Relaxed structures from a DFT study of the reaction SiCl4(g) → SiCl3* + Cl* (dissociative adsorption) at the two atoms of one dimer (bare Ge and bare Ge) on otherwise H-covered Ge(001)-2×1

They can include metastable forms and reference structures, such as a clean host or a free molecule. Learned potentials proposed many of the starting structures, and made any amorphous part.

A slab (Cl4Ge112H46Si), relaxed in r2SCAN+rVV10 with the first 64 atoms held:
163
Lattice="16.001 0 0 0 16.001 0 0 0 27.5" pbc="T T F"
H 2 0.829 6
H 6 0.829 6
H 10.001 0.829 6
H 14.001 0.829 6
H 2 3.171 6
H 6 3.171 6
H 10.001 3.171 6
H 14.001 3.171 6
H 2 4.829 6
H 6 4.829 6
H 10.001 4.829 6
H 14.001 4.829 6
H 2 7.171 6
H 6 7.171 6
H 10.001 7.171 6
H 14.001 7.171 6
H 2 8.83 6
H 6 8.83 6
H 10.001 8.83 6
H 14.001 8.83 6
H 2 11.172 6
H 6 11.172 6
H 10.001 11.172 6
H 14.001 11.172 6
H 2 12.83 6
H 6 12.83 6
H 10.001 12.83 6
H 14.001 12.83 6
H 2 15.172 6
H 6 15.172 6
H 10.001 15.172 6
H 14.001 15.172 6
Ge 2 2 7
Ge 6 2 7
Ge 10.001 2 7
Ge 14.001 2 7
Ge 2 6 7
Ge 6 6 7
Ge 10.001 6 7
Ge 14.001 6 7
Ge 2 10.001 7
Ge 6 10.001 7
Ge 10.001 10.001 7
Ge 14.001 10.001 7
Ge 2 14.001 7
Ge 6 14.001 7
Ge 10.001 14.001 7
Ge 14.001 14.001 7
Ge 0 2 8.414
Ge 4 2 8.414
Ge 8.001 2 8.414
Ge 12.001 2 8.414
Ge 0 6 8.414
Ge 4 6 8.414
Ge 8.001 6 8.414
Ge 12.001 6 8.414
Ge 0 10.001 8.414
Ge 4 10.001 8.414
Ge 8.001 10.001 8.414
Ge 12.001 10.001 8.414
Ge 0 14.001 8.414
Ge 4 14.001 8.414
Ge 8.001 14.001 8.414
Ge 12.001 14.001 8.414
Ge 4.033 0 9.823
Ge 7.971 0 9.822
Ge 12.036 0.001 9.82
Ge 15.971 0.001 9.82
Ge 4.027 4 9.82
Ge 7.968 4 9.821
Ge 12.036 4 9.821
Ge 15.966 4.001 9.824
Ge 4.029 8.002 9.822
Ge 7.973 8.002 9.822
Ge 12.042 8.002 9.823
Ge 15.969 8.001 9.823
Ge 4.026 12 9.822
Ge 7.966 11.999 9.824
Ge 12.028 11.997 9.828
Ge 15.963 11.999 9.826
Ge 2.001 0.002 11.148
Ge 10.006 0 11.144
Ge 1.998 4.001 11.148
Ge 10.001 3.99 11.142
Ge 10.007 8.001 11.146
Ge 2 8.002 11.151
Ge 1.996 11.999 11.151
Ge 9.991 11.996 11.158
Ge 6.003 0.002 11.32
Ge 14.005 0.001 11.316
Ge 5.997 3.995 11.314
Ge 13.999 4.007 11.327
Ge 6.002 8.005 11.315
Ge 14.007 8 11.329
Ge 5.996 12.006 11.319
Ge 13.996 11.992 11.33
Ge 2.001 2.001 12.512
Ge 10.008 1.996 12.511
Ge 2.001 6.001 12.512
Ge 10.052 5.998 12.502
Ge 2.001 10.001 12.519
Ge 10.033 9.987 12.537
Ge 1.998 14.003 12.509
Ge 10.01 14.004 12.507
Ge 6.002 2.001 12.785
Ge 14.003 2 12.778
Ge 5.988 6.003 12.766
Ge 13.986 6.004 12.797
Ge 5.986 10.002 12.781
Ge 13.98 9.994 12.802
Ge 6.001 14.003 12.783
Ge 14.001 14.003 12.775
Ge 8.115 5.965 14.037
Ge 0.119 2.002 14.071
Ge 3.883 2.001 14.072
Ge 8.125 2.004 14.069
Ge 11.89 2.006 14.07
Ge 0.115 6.001 14.066
Ge 3.882 6.001 14.074
Ge 11.886 6.099 14.124
Ge 11.884 9.897 14.14
Ge 0.111 9.998 14.068
Ge 3.878 10.002 14.09
Ge 8.089 10.043 14.101
Ge 0.115 14.004 14.067
Ge 3.88 14.005 14.068
Ge 8.127 14.011 14.06
Ge 11.891 13.997 14.069
Ge 9.091 7.996 14.974
Ge 0.751 0.001 15.331
Ge 3.246 0.001 15.333
Ge 8.762 0.004 15.331
Ge 11.258 0.001 15.329
Ge 0.752 4.004 15.331
Ge 3.248 4 15.334
Ge 8.798 3.998 15.324
Ge 11.292 4.032 15.311
Ge 0.747 7.999 15.331
Ge 3.241 7.995 15.341
Ge 0.739 12.001 15.326
Ge 3.232 12.013 15.332
Ge 8.802 12.035 15.334
Ge 11.294 11.974 15.315
Ge 11.481 7.989 15.748
H 0.217 -0.001 16.773
H 3.784 -0.001 16.774
H 11.789 0 16.773
H 0.219 4.001 16.774
H 3.787 4.003 16.776
H 8.228 4.031 16.754
H 11.786 3.993 16.769
H 0.215 7.996 16.774
H 3.766 7.978 16.786
H 0.211 12.005 16.771
H 3.748 12.039 16.781
H 11.786 12.018 16.775
H 8.247 12.057 16.766
H 8.223 15.999 16.772
Cl 7.138 7.151 17.549
Cl 5.921 10.215 17.649
Si 7.153 8.908 18.574
Cl 9.039 9.629 18.599
Cl 6.513 8.579 20.459

A slab (Cl4Ge112H46Si), relaxed in r2SCAN+rVV10 with the first 64 atoms held:
163
Lattice="16.001 0 0 0 16.001 0 0 0 27.5" pbc="T T F"
H 2 0.829 6
H 6 0.829 6
H 10.001 0.829 6
H 14.001 0.829 6
H 2 3.171 6
H 6 3.171 6
H 10.001 3.171 6
H 14.001 3.171 6
H 2 4.829 6
H 6 4.829 6
H 10.001 4.829 6
H 14.001 4.829 6
H 2 7.171 6
H 6 7.171 6
H 10.001 7.171 6
H 14.001 7.171 6
H 2 8.83 6
H 6 8.83 6
H 10.001 8.83 6
H 14.001 8.83 6
H 2 11.172 6
H 6 11.172 6
H 10.001 11.172 6
H 14.001 11.172 6
H 2 12.83 6
H 6 12.83 6
H 10.001 12.83 6
H 14.001 12.83 6
H 2 15.172 6
H 6 15.172 6
H 10.001 15.172 6
H 14.001 15.172 6
Ge 2 2 7
Ge 6 2 7
Ge 10.001 2 7
Ge 14.001 2 7
Ge 2 6 7
Ge 6 6 7
Ge 10.001 6 7
Ge 14.001 6 7
Ge 2 10.001 7
Ge 6 10.001 7
Ge 10.001 10.001 7
Ge 14.001 10.001 7
Ge 2 14.001 7
Ge 6 14.001 7
Ge 10.001 14.001 7
Ge 14.001 14.001 7
Ge 0 2 8.414
Ge 4 2 8.414
Ge 8.001 2 8.414
Ge 12.001 2 8.414
Ge 0 6 8.414
Ge 4 6 8.414
Ge 8.001 6 8.414
Ge 12.001 6 8.414
Ge 0 10.001 8.414
Ge 4 10.001 8.414
Ge 8.001 10.001 8.414
Ge 12.001 10.001 8.414
Ge 0 14.001 8.414
Ge 4 14.001 8.414
Ge 8.001 14.001 8.414
Ge 12.001 14.001 8.414
Ge 4.033 0 9.824
Ge 7.972 0 9.824
Ge 12.035 0 9.823
Ge 15.971 0 9.822
Ge 4.027 4 9.821
Ge 7.967 4 9.821
Ge 12.034 4.001 9.824
Ge 15.964 4.002 9.825
Ge 4.028 8.001 9.82
Ge 7.974 8.001 9.82
Ge 12.043 8.001 9.822
Ge 15.967 8.001 9.823
Ge 4.026 12.001 9.821
Ge 7.967 12.001 9.822
Ge 12.033 11.999 9.825
Ge 15.964 12 9.825
Ge 2.001 0 11.15
Ge 1.997 4.001 11.149
Ge 9.998 3.994 11.147
Ge 1.999 8.001 11.149
Ge 10.008 8 11.143
Ge 1.997 12.001 11.149
Ge 9.997 12.005 11.149
Ge 10.004 0 11.15
Ge 6.003 0 11.321
Ge 14.004 0 11.321
Ge 5.997 3.993 11.314
Ge 13.998 4.008 11.33
Ge 6.002 8.001 11.309
Ge 14.007 8 11.331
Ge 5.997 12.008 11.315
Ge 13.998 11.993 11.33
Ge 2 2 12.513
Ge 10.007 1.998 12.515
Ge 1.999 6.001 12.513
Ge 10.044 6.003 12.512
Ge 1.998 10.001 12.512
Ge 10.042 9.996 12.515
Ge 2 14.001 12.513
Ge 10.007 14.002 12.515
Ge 6.002 2 12.785
Ge 14.001 2 12.782
Ge 5.987 6.001 12.765
Ge 13.984 6.005 12.802
Ge 5.987 10 12.765
Ge 13.984 9.996 12.801
Ge 6.002 14.001 12.786
Ge 14.001 14.001 12.782
Ge 0.118 2.001 14.072
Ge 3.883 2 14.072
Ge 8.123 2.001 14.072
Ge 11.888 2.008 14.077
Ge 0.115 6.002 14.07
Ge 3.881 5.999 14.074
Ge 8.104 5.961 14.053
Ge 11.882 6.102 14.13
Ge 11.883 9.9 14.13
Ge 0.115 9.999 14.07
Ge 3.881 10.002 14.073
Ge 8.102 10.04 14.059
Ge 0.118 14 14.072
Ge 3.883 14.002 14.072
Ge 8.123 14.002 14.072
Ge 11.888 13.993 14.077
Ge 9.082 8.001 14.973
Ge 0.753 0 15.332
Ge 3.248 0 15.334
Ge 8.76 0 15.335
Ge 11.256 0 15.333
Ge 0.753 4.003 15.332
Ge 3.248 3.999 15.334
Ge 8.79 3.992 15.335
Ge 11.285 4.034 15.319
Ge 0.754 8.001 15.333
Ge 3.25 8.001 15.333
Ge 0.752 11.998 15.332
Ge 3.248 12.003 15.334
Ge 8.791 12.011 15.335
Ge 11.286 11.968 15.319
Ge 11.488 8.001 15.745
H 0.219 0 16.776
H 3.786 0.001 16.775
H 8.222 0 16.777
H 11.785 0.001 16.778
H 0.221 4 16.776
H 3.788 4.002 16.776
H 8.217 4.02 16.762
H 11.78 3.998 16.778
H 0.226 8 16.778
H 3.791 8.002 16.775
H 0.22 12 16.776
H 3.788 12 16.775
H 8.219 11.983 16.764
H 11.78 12.004 16.778
Cl 7.128 7.955 17.448
Cl 9.646 6.327 18.822
Cl 9.597 9.648 18.828
Si 8.487 7.97 18.972
Cl 7.483 7.951 20.723

A slab (Cl4Ge112H46Si), relaxed in r2SCAN+rVV10 with the first 64 atoms held:
163
Lattice="16.001 0 0 0 16.001 0 0 0 27.5" pbc="T T F"
H 2 0.829 6
H 6 0.829 6
H 10.001 0.829 6
H 14.001 0.829 6
H 2 3.171 6
H 6 3.171 6
H 10.001 3.171 6
H 14.001 3.171 6
H 2 4.829 6
H 6 4.829 6
H 10.001 4.829 6
H 14.001 4.829 6
H 2 7.171 6
H 6 7.171 6
H 10.001 7.171 6
H 14.001 7.171 6
H 2 8.83 6
H 6 8.83 6
H 10.001 8.83 6
H 14.001 8.83 6
H 2 11.172 6
H 6 11.172 6
H 10.001 11.172 6
H 14.001 11.172 6
H 2 12.83 6
H 6 12.83 6
H 10.001 12.83 6
H 14.001 12.83 6
H 2 15.172 6
H 6 15.172 6
H 10.001 15.172 6
H 14.001 15.172 6
Ge 2 2 7
Ge 6 2 7
Ge 10.001 2 7
Ge 14.001 2 7
Ge 2 6 7
Ge 6 6 7
Ge 10.001 6 7
Ge 14.001 6 7
Ge 2 10.001 7
Ge 6 10.001 7
Ge 10.001 10.001 7
Ge 14.001 10.001 7
Ge 2 14.001 7
Ge 6 14.001 7
Ge 10.001 14.001 7
Ge 14.001 14.001 7
Ge 0 2 8.414
Ge 4 2 8.414
Ge 8.001 2 8.414
Ge 12.001 2 8.414
Ge 0 6 8.414
Ge 4 6 8.414
Ge 8.001 6 8.414
Ge 12.001 6 8.414
Ge 0 10.001 8.414
Ge 4 10.001 8.414
Ge 8.001 10.001 8.414
Ge 12.001 10.001 8.414
Ge 0 14.001 8.414
Ge 4 14.001 8.414
Ge 8.001 14.001 8.414
Ge 12.001 14.001 8.414
Ge 4.033 0 9.823
Ge 7.971 0 9.822
Ge 12.036 0.001 9.819
Ge 15.971 0.001 9.819
Ge 4.028 4 9.82
Ge 7.968 4 9.821
Ge 12.036 4 9.82
Ge 15.966 4.002 9.824
Ge 4.03 8.002 9.822
Ge 7.973 8.002 9.823
Ge 12.042 8.002 9.823
Ge 15.968 8.001 9.823
Ge 4.027 12.001 9.822
Ge 7.966 11.999 9.824
Ge 12.028 11.998 9.827
Ge 15.963 11.999 9.825
Ge 2 0.003 11.147
Ge 10.006 -0.001 11.144
Ge 1.998 4.002 11.148
Ge 10.002 3.992 11.141
Ge 10.007 8.002 11.145
Ge 1.997 12 11.149
Ge 2 8.003 11.15
Ge 9.992 11.995 11.157
Ge 6.003 0.001 11.32
Ge 14.005 0.002 11.315
Ge 5.997 3.996 11.315
Ge 13.999 4.007 11.326
Ge 6.002 8.005 11.317
Ge 14.007 8 11.328
Ge 5.996 12.005 11.32
Ge 13.995 11.992 11.328
Ge 2.001 2.002 12.511
Ge 10.009 1.997 12.508
Ge 2.001 6.001 12.511
Ge 10.052 6 12.502
Ge 2.001 10.001 12.517
Ge 10.033 9.986 12.536
Ge 1.998 14.004 12.507
Ge 10.009 14.003 12.508
Ge 6.003 2.001 12.784
Ge 14.004 2.001 12.777
Ge 5.988 6.003 12.768
Ge 13.984 6.003 12.796
Ge 5.987 10.002 12.785
Ge 13.979 9.994 12.799
Ge 6.002 14.002 12.784
Ge 14.001 14.004 12.772
Ge 8.114 5.965 14.041
Ge 0.119 2.003 14.07
Ge 3.883 2.001 14.071
Ge 8.126 2.002 14.066
Ge 11.891 2.007 14.068
Ge 0.113 6.002 14.064
Ge 3.881 6.002 14.076
Ge 11.886 6.098 14.125
Ge 11.884 9.897 14.139
Ge 0.108 9.999 14.063
Ge 3.877 10.003 14.091
Ge 8.092 10.042 14.102
Ge 0.114 14.005 14.064
Ge 3.879 14.005 14.066
Ge 8.128 14.009 14.063
Ge 11.892 13.997 14.067
Ge 9.096 7.995 14.974
Ge 0.751 0.001 15.329
Ge 3.246 0.002 15.331
Ge 8.764 0.004 15.33
Ge 11.259 0.001 15.327
Ge 0.752 4.005 15.33
Ge 3.248 4 15.333
Ge 8.798 3.994 15.322
Ge 11.291 4.031 15.311
Ge 0.742 8 15.327
Ge 3.235 7.996 15.34
Ge 0.736 12.001 15.322
Ge 3.227 12.015 15.33
Ge 8.808 12.033 15.338
Ge 11.299 11.974 15.314
Ge 11.485 7.989 15.744
H 8.225 0.001 16.771
H 11.79 0.001 16.771
H 0.219 4.003 16.774
H 3.786 4.004 16.775
H 8.226 4.022 16.75
H 11.785 3.993 16.769
H 0.21 7.998 16.771
H 3.753 7.98 16.788
H 0.208 12.005 16.767
H 3.737 12.046 16.781
H 11.792 12.018 16.772
H 8.26 12.05 16.772
H 0.217 15.999 16.772
H 3.783 15.999 16.772
Cl 6.977 7.09 17.534
Cl 5.898 10.207 17.558
Si 7.046 8.859 18.531
Cl 8.962 9.501 18.585
Cl 6.35 8.596 20.406
